Relaxed structures: amorphous SiO2/HfO2 with an oxide layer of 50% Ba and 50% Ge

Each slab has the added oxide between SiO2 below and HfO2 above. Learned potentials melted, quenched and relaxed it. DFT then relaxed only its middle, for up to 12 steps.

A slab (Ba4Ge4Hf24O108Si24), relaxed in r2SCAN:
164
Lattice="10.5 0 0 0 10.5 0 0 0 29" pbc="T T F"
O 0.8 4.905 5.123
O 2.121 7.28 5.107
O 3.674 9.359 5.412
O 4.831 1.484 5.517
O 0.813 2.128 5.468
O 10.127 7.461 5.478
O 3.021 3.514 5.584
Si 0.868 6.426 5.691
O 6.137 9.443 5.747
Si 1.425 3.586 5.872
O 0.05 10.174 5.881
Si 4.831 10.38 5.991
Si 3.241 7.932 6.079
Si 4.372 2.923 6.272
O 5.405 4.219 6.257
O 4.287 6.705 6.263
Si 9.913 8.779 6.432
O 6.742 6.724 6.5
Si 0.687 0.964 6.618
Si 6.857 8.357 6.744
O 8.355 8.876 6.662
Si 5.452 5.758 6.87
O 1.055 6.288 7.309
O 2.126 0.716 7.361
O 1.073 3.748 7.447
O 2.691 8.242 7.596
O 4.603 10.493 7.583
O 10.264 1.556 7.842
O 4.023 2.496 7.815
O 0.096 8.623 7.894
Si 3.498 0.993 8.213
Si 1.317 7.613 8.199
O 6.269 8.581 8.229
O 5.309 5.519 8.477
Si 0.381 2.865 8.601
O 7.284 0.263 9.157
O 9.861 3.815 9.336
O 7.47 2.945 9.433
O 3.009 5.207 9.619
O 3.982 7.794 9.627
Si 6.79 9.272 9.557
O 3.394 0.199 9.686
O 1.646 2.713 9.675
O 8.051 5.59 9.738
Si 4.329 6.199 9.661
O 1.321 7.447 9.796
Si 8.466 4.054 10.073
Si 7.232 1.514 10.167
O 7.926 8.309 10.217
Si 4.009 9.249 10.447
Si 2.518 3.911 10.462
O 5.625 9.444 10.637
Si 8.278 6.813 10.773
O 5.863 1.7 10.987
O 3.794 3.096 10.998
O 4.997 6.092 11.112
O 8.437 1.174 11.221
O 9.768 6.926 11.311
Si 0.718 7.713 11.298
O 8.656 3.855 11.674
O 1.609 4.289 11.733
O 0.454 9.224 11.707
Si 5.096 2.774 11.935
O 3.306 9.243 11.859
O 7.376 6.503 12.074
Ba 1.999 0.92 12.176
O 6.002 4.094 12.208
Si 5.967 5.712 12.336
O 1.536 6.822 12.408
Ge 8.473 2.349 12.584
Ba 8.745 9.334 12.997
Si 1.553 5.287 13.05
O 10.029 1.862 13.257
O 4.47 2.145 13.271
O 7.152 1.91 13.538
O 5.515 6.311 13.728
O 0.26 4.867 13.925
O 2.859 5.33 13.985
Ba 3.192 8.157 14.38
O 5.424 0.05 14.583
O 2.061 2.961 14.679
Ge 5.535 1.847 14.786
Hf 0.134 2.939 14.827
O 0.34 8.769 14.842
O 5.647 3.655 15.206
Ge 5.768 6.542 15.495
O 5.771 8.283 15.48
O 8.998 3.677 15.64
Hf 3.54 4.058 15.57
O 8.138 9.677 15.597
Ge 6.406 9.944 15.931
O 4.225 6.012 16.033
O 0.335 1.197 16.064
O 6.795 1.51 16.125
O 4.074 1.885 16.066
O 7.228 5.991 16.25
Hf 10.006 9.735 16.268
Ba 0.1 6.155 16.411
Hf 7.298 3.418 16.614
O 2.423 4.388 17.203
O 2.75 9.475 17.482
O 10.033 8.347 17.646
O 5.707 10.028 17.562
Hf 3.795 0.753 17.713
Si 0.47 1.516 17.718
O 5.926 4.431 17.822
O 10.416 2.981 17.968
O 8.93 5.287 18.001
O 9.882 0.374 18.169
O 1.978 1.434 18.231
Hf 7.043 6.148 18.385
O 7.694 2.735 18.559
O 5.422 7.287 18.69
O 2.212 6.833 18.83
O 4.72 1.858 19.035
Hf 2.46 4.931 19.101
O 7.868 7.846 19.113
Hf 9.302 3.909 19.329
Hf 2.447 8.727 19.29
Hf 6.035 9.005 19.373
Hf 9.362 9.23 19.394
Hf 5.855 3.321 19.488
O 4.146 9.77 19.819
O 0.623 4.747 19.902
O 4.256 4.665 19.914
O 0.777 9.607 19.943
O 7.67 10.202 19.939
O 7.479 4.88 19.985
O 2.429 3.511 21.551
O 5.926 3.513 21.553
O 9.428 3.507 21.555
O 2.428 8.759 21.567
O 5.927 8.761 21.567
O 9.427 8.757 21.566
O 2.429 0.785 21.755
O 5.931 0.785 21.757
O 9.429 0.78 21.76
O 2.428 6.037 21.752
O 5.934 6.037 21.757
O 9.431 6.035 21.753
Hf 0.679 4.923 22.037
Hf 4.179 4.925 22.037
Hf 7.681 4.923 22.041
Hf 0.68 10.171 22.051
Hf 4.179 10.172 22.051
Hf 7.678 10.171 22.053
Hf 2.43 2.262 23.137
Hf 5.93 2.261 23.138
Hf 9.43 2.257 23.139
Hf 2.43 7.504 23.146
Hf 5.931 7.506 23.148
Hf 9.431 7.503 23.146
O 7.675 3.55 23.51
O 0.682 3.552 23.508
O 4.176 3.553 23.508
O 0.68 8.799 23.523
O 4.178 8.799 23.523
O 7.675 8.797 23.524
O 0.68 1.113 23.569
O 4.18 1.114 23.567
O 7.68 1.112 23.573
O 0.679 6.357 23.568
O 4.179 6.358 23.567
O 7.685 6.357 23.571

A slab (Ba4Ge4Hf24O108Si24), relaxed in r2SCAN:
164
Lattice="10.5 0 0 0 10.5 0 0 0 29" pbc="T T F"
O 8.537 1.519 5.074
O 7.627 9.33 5.11
O 7.318 6.586 5.176
O 8.149 4.062 5.348
O 9.685 7.836 5.306
O 0.241 3.421 5.416
O 1.026 5.926 5.58
Si 9.214 2.897 5.733
O 5.529 4.662 5.721
Si 8.112 7.9 5.74
Si 7.677 0.293 5.804
Si 7.079 5.138 5.91
O 2.837 4.144 5.968
O 6.146 0.677 6.238
Si 1.261 4.443 6.218
Si 0.442 7.311 6.158
O 1.574 8.473 6.424
Si 4.309 4.074 6.646
O 4.557 2.524 6.958
O 8.451 0.153 7.222
O 9.367 2.627 7.331
O 7.882 7.853 7.361
O 7.405 5.312 7.502
Si 5.653 1.527 7.557
O 10.353 6.924 7.609
O 3.285 7.091 7.722
O 0.984 4.418 7.837
Si 2.449 8.462 7.808
Si 8.473 1.536 8.091
O 4.376 4.827 8.081
O 7.002 2.208 8.16
O 3.362 9.729 8.156
Si 7.291 6.694 8.35
O 5.745 7.101 8.498
Si 4.351 6.326 8.657
O 5.14 0.781 8.89
O 1.403 8.439 9.026
Si 0.116 7.388 9.177
Si 3.817 0.081 9.433
Si 1.033 4.562 9.403
O 8.712 1.179 9.683
O 8.004 6.393 9.703
O 2.705 1.235 9.827
O 0.949 6.074 9.841
O 0 3.604 10.089
O 3.712 6.349 10.13
O 2.595 3.967 10.352
O 9.883 8.055 10.392
O 4.033 9.649 10.735
Si 2.652 2.305 11.032
Si 3.379 5.233 11.229
Si 8.311 1.326 11.267
O 6.706 1.485 11.675
Si 10.438 3.324 11.718
Ba 1.584 8.392 11.747
O 6.447 8.732 11.677
O 1.252 2.267 11.807
O 4.058 2.253 11.816
O 8.959 2.706 11.814
Ba 8.159 6.963 12.032
Si 5.023 9.21 12.03
O 9.078 0.136 12.102
O 4.755 5.042 12.069
O 2.471 5.838 12.405
Si 5.369 1.589 12.613
O 0.148 4.592 12.631
O 4.083 8.056 12.779
O 4.905 0.068 12.996
Ge 4.341 6.355 13.288
O 1.048 10.192 13.402
Si 10.015 0.108 13.459
O 0.466 7.109 13.813
O 9.864 1.628 14.05
O 5.526 2.444 13.979
O 5.887 6.393 14.148
Hf 1.306 5.22 14.343
O 1.767 3.204 14.437
O 9.259 9.48 14.459
O 3.35 6.044 14.763
Si 0.38 2.574 15.002
Ge 10.022 7.939 15.014
O 9.972 3.938 15.157
O 8.756 6.773 15.296
Si 5.865 2.914 15.522
O 7.402 3.424 15.596
Ba 2.629 0.164 15.69
Hf 5.114 6.259 15.983
O 0.607 1.534 16.193
O 4.966 4.111 16.16
O 0.687 8.487 16.224
Hf 8.582 5.002 16.273
O 0.987 5.544 16.325
O 5.688 1.547 16.436
Ba 8.576 1.055 16.478
O 5.38 8.193 16.5
O 6.744 5.643 17.085
O 9.249 3.725 17.83
O 4.241 6.173 17.975
O 9.313 6.311 17.95
Ge 0.558 8.565 17.986
O 4.28 10.438 18.008
O 9.549 9.546 18.052
O 1.469 3.28 18.183
Hf 0.592 5.049 18.205
Ge 5.453 1.395 18.31
Hf 5.576 8.808 18.289
O 4.272 2.844 18.359
Hf 5.609 4.466 18.413
O 1.844 9.659 18.379
O 6.808 10.481 18.447
O 6.771 2.664 18.602
O 1.358 7.108 18.681
O 7.173 8.101 19.314
Hf 2.706 3.14 19.636
Hf 8.479 3.246 19.605
O 7.218 4.93 19.635
Hf 3.196 6.502 19.64
Hf 8.466 6.547 19.693
Hf 8.444 9.866 19.678
Hf 3.1 10.316 19.768
O 9.056 1.295 19.945
O 1.957 5.017 19.85
O 4.234 8.368 19.904
O 4.809 1.084 20.077
O 2.075 1.362 20.1
O 9.785 4.84 20.103
O 4.489 4.864 20.086
O 9.656 8.256 20.167
O 1.084 3.059 21.699
O 6.332 3.064 21.678
O 1.083 6.564 21.702
O 6.33 6.569 21.681
O 1.084 10.066 21.7
O 6.329 10.075 21.677
O 3.803 3.067 21.882
O 9.057 3.061 21.886
O 3.8 6.568 21.878
O 9.057 6.565 21.889
O 3.8 10.068 21.88
O 9.057 10.064 21.884
Hf 4.92 1.318 22.161
Hf 10.175 1.313 22.181
Hf 4.918 4.818 22.162
Hf 10.172 4.813 22.183
Hf 4.917 8.319 22.159
Hf 10.173 8.316 22.183
Hf 2.339 3.064 23.281
Hf 7.58 3.062 23.267
Hf 2.339 6.565 23.281
Hf 7.58 6.566 23.268
Hf 2.339 10.065 23.282
Hf 7.58 10.066 23.265
O 6.288 1.322 23.637
O 6.287 4.819 23.635
O 6.287 8.325 23.631
O 1.044 1.317 23.658
O 3.488 1.314 23.698
O 8.73 1.312 23.7
O 1.042 4.815 23.658
O 3.486 4.817 23.696
O 8.726 4.812 23.699
O 1.043 8.317 23.658
O 3.487 8.315 23.697
O 8.727 8.316 23.701

A slab (Ba4Ge4Hf24O108Si24), relaxed in r2SCAN:
164
Lattice="10.5 0 0 0 10.5 0 0 0 29" pbc="T T F"
O 0.289 7.352 5.052
O 8.168 8.371 5.051
O 7.539 0.433 5.21
O 5.524 9.154 5.182
O 8.546 5.795 5.26
O 2.95 8.216 5.257
O 7.878 3.098 5.586
Si 9.219 7.242 5.585
Si 7.068 9.426 5.652
O 3.415 0.221 5.912
Si 4.06 9.236 5.911
O 9.895 1.526 5.979
O 10.325 4.081 5.957
Si 1.636 7.568 5.978
Si 8.265 1.59 6.087
O 1.94 2.366 6.106
Si 8.732 4.411 6.078
Si 0.412 2.685 6.522
O 2.099 6.208 6.751
Si 2.875 1.327 6.956
O 9.375 7.399 7.202
O 1.203 8.597 7.168
O 7.112 9.356 7.284
O 4.313 8.902 7.463
O 4.19 2.051 7.602
O 8.316 4.594 7.622
O 7.849 1.303 7.666
O 9.588 9.929 7.916
Si 10.303 8.498 7.966
O 1.874 0.763 8.146
O 0.317 2.795 8.151
O 5.764 4.244 8.151
O 3.12 4.274 8.176
Si 2.657 5.803 8.226
Si 8.041 10.284 8.252
Si 4.426 3.384 8.505
O 3.954 6.67 8.682
Si 7.269 4.421 8.885
Si 4.037 8.266 8.901
Si 1.003 1.694 9.138
O 1.453 5.893 9.356
O 10.44 8.074 9.515
O 7.34 5.902 9.698
O 2.667 8.784 9.669
O 7.652 10.141 9.768
O 10.399 0.876 9.985
O 7.631 3.358 9.993
O 5.211 8.603 9.96
O 4.493 3.052 10.091
O 2.091 2.226 10.238
Si 0.507 6.792 10.317
O 4.286 0.497 10.415
Si 3.619 1.919 10.864
O 9.737 5.996 10.941
Si 8.105 6.35 11.037
Si 4.895 9.686 11.13
Si 2.232 8.827 11.245
Si 7.765 9.522 11.242
O 7.991 7.948 11.259
O 1.471 7.393 11.521
Si 10.445 0.531 11.583
O 1.223 9.988 11.764
O 6.311 9.95 11.877
O 9.014 10.268 11.961
O 3.653 9.072 12.062
Ba 7.856 2.64 12.322
O 0.006 1.852 12.433
O 3.547 2.052 12.424
O 7.491 5.705 12.413
Ba 1.613 3.855 12.543
O 10.415 5.124 13.963
Si 6.976 5.87 13.982
O 5.541 6.663 14.239
O 6.948 4.3 14.415
O 6.267 9.468 14.461
Ba 3.012 0.367 14.584
O 6.853 1.69 14.856
O 2.227 2.763 14.851
O 7.819 7.029 14.851
O 9.278 2.702 15.123
Ge 6.267 7.928 15.337
Ge 10.145 4.237 15.402
Si 6.572 0.217 15.533
Ba 10.343 7.578 15.585
Ge 7.602 3.162 15.682
O 1.323 9.614 16.029
Ge 2.739 3.769 16.108
O 4.292 4.528 16.152
O 5.116 0.31 16.266
O 1.171 4.747 16.313
O 8.706 4.841 16.267
O 7.917 10.194 16.277
O 5.854 8.191 16.999
O 7.063 3.141 17.359
O 2.719 3.336 17.848
O 3.086 8.678 17.93
O 10.009 8.703 17.869
O 3.008 0.707 17.952
O 10.142 0.772 18.044
Hf 1.327 9.878 17.971
O 6.529 5.714 18.105
O 10.075 6.05 18.124
Hf 4.687 9.963 18.119
O 10.094 3.506 18.155
Hf 4.721 4.799 18.151
O 2.979 5.899 18.185
Hf 8.498 10.09 18.202
Hf 8.384 4.676 18.344
O 6.577 0.348 18.397
Hf 1.207 4.732 18.551
O 4.904 3.17 19.284
O 8.082 8.456 19.416
Hf 2.989 1.985 19.531
Hf 3.05 7.419 19.536
Hf 6.558 1.948 19.567
Hf 10.107 2.072 19.597
Hf 6.5 7.196 19.57
Hf 10.011 7.441 19.552
O 1.274 8.504 19.635
O 4.951 8.474 19.594
O 8.153 3.212 19.736
O 1.331 0.747 19.991
O 4.673 0.723 19.994
O 8.426 0.718 20.02
O 1.362 3.281 19.952
O 4.77 5.943 20
O 8.306 5.973 20.023
O 1.249 6.049 20.082
O 3.042 1.881 21.681
O 6.539 1.877 21.68
O 10.042 1.875 21.68
O 3.035 7.129 21.676
O 6.541 7.126 21.678
O 10.044 7.126 21.678
O 3.04 4.602 21.871
O 6.542 4.601 21.871
O 10.041 4.598 21.867
O 3.042 9.854 21.872
O 6.541 9.851 21.87
O 10.041 9.85 21.869
Hf 1.292 0.47 22.163
Hf 4.792 0.471 22.164
Hf 8.292 0.468 22.162
Hf 1.29 5.72 22.16
Hf 4.791 5.718 22.159
Hf 8.293 5.717 22.16
Hf 3.04 3.135 23.264
Hf 6.541 3.133 23.263
Hf 10.041 3.134 23.262
Hf 3.039 8.383 23.26
Hf 6.54 8.383 23.26
Hf 10.041 8.382 23.261
O 1.291 1.843 23.635
O 4.792 1.843 23.637
O 8.29 1.842 23.632
O 1.29 7.092 23.634
O 4.787 7.093 23.627
O 8.293 7.092 23.63
O 1.289 4.285 23.689
O 4.79 4.285 23.689
O 8.292 4.284 23.69
O 1.29 9.534 23.69
O 4.791 9.533 23.689
O 8.29 9.533 23.689

A slab (Ba4Ge4Hf24O108Si24), relaxed in r2SCAN:
164
Lattice="10.5 0 0 0 10.5 0 0 0 30" pbc="T T F"
O 8.62 4.161 5.457
O 5.714 4.137 5.649
O 0.747 5.16 5.615
O 2.702 7.331 5.742
O 5.277 7.773 5.929
O 3.892 2.138 6.077
Si 7.195 4.681 6.127
O 7.341 6.293 6.066
Si 10.064 4.243 6.276
Si 2.022 5.938 6.332
O 3.81 9.864 6.254
O 3.202 4.806 6.365
Si 4.367 3.67 6.5
Si 3.845 8.242 6.497
O 0.061 2.708 6.626
O 7.486 8.92 6.715
Si 6.628 7.547 6.783
O 9.301 0.423 6.895
Si 3.911 0.792 7.035
Si 8.727 9.537 7.546
O 9.757 8.275 7.628
Si 9.943 1.676 7.75
O 7.202 4.192 7.665
O 9.688 4.899 7.728
O 1.394 6.51 7.714
O 2.667 0.768 8.045
O 5.21 1.019 8.031
O 4.679 3.568 8.089
O 3.847 7.892 8.101
O 6.277 7.185 8.35
Si 0.535 7.675 8.435
Si 8.517 4.153 8.585
O 8.979 2.593 8.701
O 1.433 8.998 8.679
O 0.371 0.977 8.881
Si 5.148 2.332 9.017
O 8.257 10.079 8.996
Si 1.675 0.043 9.082
Si 4.896 7.31 9.207
O 4.378 5.972 9.899
O 0.046 7.047 9.852
O 3.896 2.049 10.037
O 6.385 2.697 10.025
O 8.298 4.41 10.142
O 5.061 8.37 10.413
Si 8.062 0.027 10.516
O 1.898 10.375 10.697
Si 7.766 3 10.863
O 6.521 10.431 10.922
O 8.492 1.542 10.976
O 2.925 4.25 11.068
Si 3.118 2.711 11.288
Si 3.561 5.719 11.316
O 2.217 6.647 11.3
Si 0.621 6.725 11.34
O 8.865 9.356 11.259
O 1.609 2.166 11.618
Si 5.604 9.291 11.604
O 10.388 5.372 11.938
Si 1.433 0.613 12.084
O 0.281 7.952 12.342
O 4.427 10.141 12.264
O 7.875 3.646 12.389
O 4.064 2.315 12.59
O 4.432 5.764 12.62
Si 9.771 9.168 12.561
O 0.03 0.093 12.695
O 7.848 6.456 12.713
Ge 8.917 5.087 12.83
O 6.355 8.515 12.787
Si 3.96 0.797 13.257
O 2.385 0.468 13.39
Si 7.454 7.739 13.681
O 8.772 8.791 13.793
Ba 5.756 4.292 14.05
O 9.24 4.805 14.498
O 4.759 0.937 14.617
O 7.084 7.32 15.156
O 1.079 8.745 15.934
O 4.21 9.075 16.13
Ge 8.99 4.587 16.248
Ge 4.518 0.263 16.251
O 10.133 3.169 16.34
O 4.789 3.504 16.258
O 7.344 4.073 16.542
Ba 9.259 9.015 16.522
Ba 2.393 3.652 16.607
O 3.025 0.947 16.931
O 6.046 0.866 16.899
O 9.488 6.097 17.007
Hf 2.429 8.751 17.193
Ba 5.867 6.802 17.413
O 3.261 6.896 17.427
Hf 5.999 2.699 17.543
O 9.012 0.985 17.994
Ge 9.93 2.446 17.967
O 9.2 3.972 18.547
O 1.075 2.229 18.585
O 1.026 7.436 18.697
O 1.407 9.941 18.673
O 4.154 9.879 18.723
O 4.482 2.292 18.876
O 1.213 4.825 18.92
O 4.35 4.962 18.862
Hf 10.005 6.043 19.027
O 8.103 9.196 19.022
Hf 2.82 0.922 19.101
Hf 2.744 6.182 19.225
O 7.115 2.407 19.436
O 7.995 6.064 19.553
Hf 8.269 0.606 19.902
O 5.869 7.604 20.044
Hf 0.985 8.852 20.34
O 9.56 2.315 20.45
Hf 4.382 3.688 20.392
Hf 8.053 3.972 20.356
O 2.909 7.774 20.415
Hf 4.607 9.049 20.439
Hf 0.902 3.372 20.455
O 9.859 7.544 20.509
Hf 7.829 7.968 20.513
O 2.661 2.392 20.584
O 6.201 4.558 20.937
O 2.778 4.904 20.936
O 9.931 4.876 20.899
O 6.448 10.184 20.88
O 9.823 10.182 20.88
O 2.748 10.257 20.904
O 1.035 3.67 22.535
O 4.533 3.675 22.533
O 8.041 3.67 22.535
O 1.038 8.919 22.543
O 4.537 8.924 22.541
O 8.046 8.919 22.544
O 1.034 0.947 22.738
O 4.535 0.949 22.732
O 8.038 0.946 22.737
O 1.036 6.198 22.736
O 4.538 6.202 22.728
O 8.038 6.199 22.733
Hf 2.787 5.087 23.017
Hf 6.287 5.088 23.016
Hf 9.787 5.085 23.021
Hf 2.784 10.336 23.025
Hf 6.285 10.337 23.025
Hf 9.787 10.334 23.029
Hf 1.034 2.425 24.123
Hf 4.534 2.425 24.117
Hf 8.036 2.422 24.121
Hf 1.038 7.67 24.127
Hf 4.539 7.672 24.123
Hf 8.04 7.669 24.126
O 2.785 1.279 24.547
O 6.283 1.279 24.545
O 2.784 3.72 24.491
O 6.283 3.719 24.487
O 9.785 3.719 24.497
O 2.791 6.525 24.544
O 6.287 6.525 24.544
O 9.786 6.524 24.549
O 2.786 8.968 24.499
O 6.288 8.967 24.497
O 9.79 8.966 24.506
O 9.784 1.277 24.551

A slab (Ba4Ge4Hf24O108Si24), relaxed in r2SCAN:
164
Lattice="10.5 0 0 0 10.5 0 0 0 29" pbc="T T F"
O 6.755 5.609 5.087
O 3.919 6.022 5.078
O 9.316 6.219 5.095
O 10.026 8.776 5.094
O 8.464 3.611 5.262
O 1.366 6.71 5.26
O 8.96 0.891 5.476
Si 8.218 5.173 5.661
Si 10.4 7.28 5.662
O 2.693 2.35 5.774
O 5.055 3.831 5.828
Si 5.292 5.45 5.761
O 0.951 0.298 5.941
Si 9.948 10.167 5.944
Si 2.692 6.386 6.112
Si 8.991 2.382 6.181
Si 4.161 2.634 6.446
O 4.995 1.237 6.469
Si 1.38 1.749 6.54
O 0.071 2.704 6.453
O 3.12 7.67 7.006
O 5.401 6.365 7.128
O 5.299 9.043 7.08
O 2.547 5.173 7.205
O 8.339 5.241 7.28
O 10.437 7.407 7.292
O 9.418 9.768 7.442
O 8.08 2.36 7.535
Si 5.199 0.071 7.595
Si 4.609 7.704 7.663
O 3.86 3.095 7.968
O 1.715 1.569 8.103
O 6.625 0.3 8.302
Si 9.597 8.398 8.292
Si 3.162 4.442 8.533
O 3.906 0.121 8.573
O 8.208 7.57 8.561
Si 8.342 5.941 8.721
Si 7.316 1.714 8.78
O 4.564 5.146 8.937
O 6.241 2.838 9.25
Si 2.687 0.962 9.311
O 4.791 7.725 9.266
O 7.02 5.344 9.494
Si 5.775 4.346 9.647
O 10.303 8.611 9.703
O 9.516 5.553 9.773
O 2.345 7.856 9.859
O 8.323 1.478 10.035
O 2.411 4.463 9.973
O 1.689 10.383 10.034
Si 1.239 8.909 10.37
O 3.265 1.876 10.452
Si 3.799 7.614 10.52
O 4.959 4.062 11.046
Si 3.442 4.691 11.265
Si 9.457 5.148 11.357
O 3.694 6.279 11.419
Ge 8.947 2.137 11.525
O 9.973 3.574 11.452
O 4.343 8.704 11.596
O 7.986 5.165 12.038
O 1.125 8.593 11.956
O 9.785 0.756 12.204
O 10.328 6.269 12.153
Ba 4.716 1.77 12.407
O 7.626 2.64 12.588
O 2.868 4.119 12.655
Si 0.198 7.658 12.892
Si 7.339 4.195 13.21
O 9.453 8.682 13.236
Ge 4.271 8.813 13.326
O 5.785 4.323 13.464
Si 9.471 10.298 13.496
O 2.957 9.906 13.57
O 5.653 9.711 13.785
O 2.266 1.993 13.991
O 8.105 0.347 14.12
Si 2.368 3.621 14.14
O 0.987 7.283 14.256
O 3.884 7.432 14.404
O 0.097 0.148 14.627
O 8.055 4.461 14.63
O 1.077 4.265 14.746
Hf 2.002 0.277 14.957
O 3.679 3.807 15.191
Hf 6.594 0.162 15.335
Ge 2.339 7.329 15.337
Ba 9.669 2.824 15.418
O 5.039 1.464 15.459
Ba 5.716 5.65 15.527
O 2.091 8.899 16.181
O 6.795 8.922 16.224
Ge 4.037 2.59 16.406
O 2.628 6.073 16.499
O 2.679 1.335 16.585
O 7.672 1.361 16.687
O 5.343 3.2 17.638
O 2.964 3.407 17.855
O 0.517 6.883 17.948
O 0.357 0.089 17.969
O 0.458 3.314 17.965
O 5.675 0.229 18.134
Hf 1.65 5.201 18.126
Hf 6.559 8.916 18.131
O 5.982 7.012 18.192
Hf 1.489 8.667 18.228
Hf 7.029 2.148 18.318
Hf 1.803 1.636 18.443
O 8.147 3.867 18.559
O 3.085 7.732 18.79
O 2.757 10.281 18.78
O 8.318 9.1 18.952
Ba 8.807 6.568 19.338
Hf 4.338 3.593 19.544
O 3.155 5.273 19.509
O 8.485 1.525 19.582
Hf 9.743 3.29 19.596
Hf 4.582 6.848 19.635
Hf 9.701 10.4 19.603
Hf 4.417 0.216 19.705
O 3.204 1.927 19.893
O 0.353 4.992 19.964
O 0.488 1.665 20.102
O 5.724 1.903 20.067
O 5.661 5.11 20.133
O 0.468 8.846 20.059
O 5.431 8.817 20.055
O 4.478 3.474 21.75
O 9.727 3.48 21.748
O 4.474 10.473 21.749
O 9.724 10.479 21.747
O 4.48 6.979 21.752
O 9.731 6.972 21.75
O 1.753 3.474 21.945
O 7.002 3.475 21.944
O 1.758 6.973 21.943
O 7.005 6.972 21.945
O 1.749 10.473 21.943
O 6.998 10.475 21.946
Hf 0.635 1.724 22.23
Hf 5.884 1.725 22.233
Hf 0.637 5.225 22.234
Hf 5.888 5.224 22.234
Hf 0.637 8.722 22.23
Hf 5.886 8.723 22.234
Hf 3.22 3.471 23.333
Hf 8.472 3.474 23.333
Hf 3.223 6.973 23.335
Hf 8.474 6.973 23.334
Hf 3.22 10.472 23.332
Hf 8.469 10.474 23.331
O 4.511 1.723 23.702
O 9.762 1.726 23.699
O 4.515 5.221 23.703
O 9.765 5.224 23.705
O 4.515 8.725 23.707
O 9.764 8.726 23.698
O 2.071 1.721 23.759
O 7.321 1.726 23.761
O 2.074 5.224 23.763
O 7.325 5.223 23.762
O 2.073 8.722 23.759
O 7.324 8.722 23.76

A slab (Ba4Ge4Hf24O108Si24), relaxed in r2SCAN:
164
Lattice="10.5 0 0 0 10.5 0 0 0 29" pbc="T T F"
O 10.09 9.16 5.002
O 9.346 1.275 5.086
O 10.116 6.56 5.072
O 9.196 4.045 5.218
O 2.081 8.043 5.312
Si 0.441 7.893 5.583
O 7.469 5.895 5.752
Si 9.2 10.285 5.778
Si 9.087 5.543 5.863
O 4.703 9.292 5.902
O 7.614 9.796 5.875
Si 9.341 2.633 6.007
O 5.853 1.203 6.068
O 4.55 5.86 6.059
Si 3.198 8.731 6.384
Si 6.062 10.117 6.414
O 5.995 3.833 6.529
Si 6.083 5.442 6.526
O 0.166 2.857 6.909
Si 6.465 2.39 7.011
O 8.076 2.392 6.987
O 2.293 9.936 6.978
O 0.282 7.858 7.225
O 10.027 10.475 7.183
O 1.754 5.787 7.327
Si 3.392 6.002 7.26
O 9.614 5.577 7.44
O 3.493 7.612 7.537
Si 1.002 10.329 7.878
O 6.267 6.156 7.968
Si 0.398 6.431 8.036
O 6.15 9.936 8.03
O 3.85 4.76 8.23
O 1.461 1.271 8.459
O 6.029 2.026 8.529
Si 0.568 2.601 8.451
Si 6.372 0.598 9.206
O 1.589 3.698 9.161
O 7.774 4.085 9.245
O 0.999 9.393 9.224
O 9.736 2.536 9.343
Si 6.934 5.47 9.332
Si 2.999 4.383 9.578
O 0.135 6.526 9.604
O 7.804 1.013 9.889
O 7.945 6.616 9.879
Si 8.225 2.683 10.135
O 5.301 0.144 10.312
O 2.766 5.831 10.295
O 3.927 3.466 10.543
O 5.815 5.323 10.536
Si 9.379 6.597 10.623
O 4.23 8.153 10.684
Si 1.47 9.423 10.749
O 6.562 2.844 10.993
O 2.801 10.328 11.066
Si 4.345 9.719 11.224
Si 5.359 3.892 11.287
Si 3.115 7.054 11.301
O 9.296 8.025 11.344
O 1.742 7.956 11.356
O 8.95 2.881 11.664
O 9.443 5.459 11.74
O 0.286 10.098 11.67
Si 9.642 9.171 12.393
Si 9.708 4.05 12.531
Ba 6.196 7.367 12.611
O 3.669 6.597 12.711
O 4.962 9.749 12.678
O 0.734 3.806 12.906
O 5.132 4.001 12.86
O 8.329 9.916 12.955
Ba 6.624 1.37 13.076
Ba 1.626 1.46 13.077
O 10.185 8.577 13.807
O 8.805 4.129 13.923
Ba 3.134 4.811 14.437
O 3.215 2.103 14.811
O 7.408 8.12 14.838
Ge 8.846 9.159 14.845
O 0.957 0.005 15.297
O 8.764 0.316 15.532
O 5.729 0.819 15.643
Ge 9.201 3.943 15.619
O 3.324 9.296 15.578
O 0.016 2.809 15.902
O 1.4 7.694 15.863
Si 1.784 9.281 15.993
Ge 4.274 1.829 16.107
O 9.214 5.691 16.146
O 7.874 3.039 16.305
O 9.359 8.212 16.379
O 5.544 7.396 16.51
O 4.695 3.454 16.622
Hf 7.49 7.065 16.676
Hf 4.959 9.256 16.703
Ge 0.127 6.907 16.807
Hf 0.048 1.038 16.853
Hf 7.321 1.241 16.917
O 3.944 0.676 17.426
O 1.01 5.468 17.441
O 6.867 9.705 17.452
O 1.347 9.799 17.546
O 6.979 5.331 17.797
O 8.928 0.63 18.101
O 6.17 1.91 18.438
Hf 5.403 4.025 18.444
O 0.958 1.908 18.47
O 0.25 7.566 18.523
O 8.195 7.606 18.504
O 4.398 8.979 18.617
O 4.271 5.638 18.707
Hf 8.003 9.535 19.174
Hf 4.685 0.621 19.353
O 3.847 2.468 19.434
Hf 1.087 5.814 19.426
Hf 1.207 9.1 19.432
Hf 7.765 5.945 19.652
Hf 4.47 7.237 19.764
O 2.367 7.489 19.922
Hf 1.964 2.267 20.013
O 9.725 5.196 20.008
O 2.669 0.038 20.076
O 2.249 4.333 20.078
O 6.372 7.357 20.117
O 9.868 9.64 20.095
O 6.358 10.181 20.123
O 6.405 4.528 20.162
O 1.005 6.138 21.747
O 4.521 6.135 21.749
O 1.01 0.89 21.75
O 4.521 0.885 21.755
O 8.021 0.889 21.752
O 8.009 6.14 21.75
O 1.01 3.614 21.941
O 4.513 3.608 21.939
O 8.011 3.613 21.943
O 1.016 8.864 21.937
O 4.518 8.861 21.942
O 8.017 8.863 21.947
Hf 2.762 4.728 22.228
Hf 6.262 4.731 22.233
Hf 9.759 4.732 22.231
Hf 2.767 9.98 22.234
Hf 6.269 9.98 22.236
Hf 9.766 9.984 22.234
Hf 1.011 2.147 23.332
Hf 4.514 2.147 23.334
Hf 8.013 2.147 23.334
Hf 1.012 7.398 23.327
Hf 4.515 7.394 23.331
Hf 8.015 7.394 23.335
O 2.763 0.855 23.701
O 6.27 0.856 23.705
O 9.766 0.856 23.708
O 2.763 6.105 23.693
O 6.264 6.105 23.707
O 9.76 6.106 23.703
O 2.762 3.296 23.759
O 6.259 3.298 23.762
O 9.761 3.299 23.761
O 2.763 8.545 23.759
O 6.263 8.546 23.764
O 9.769 8.547 23.761
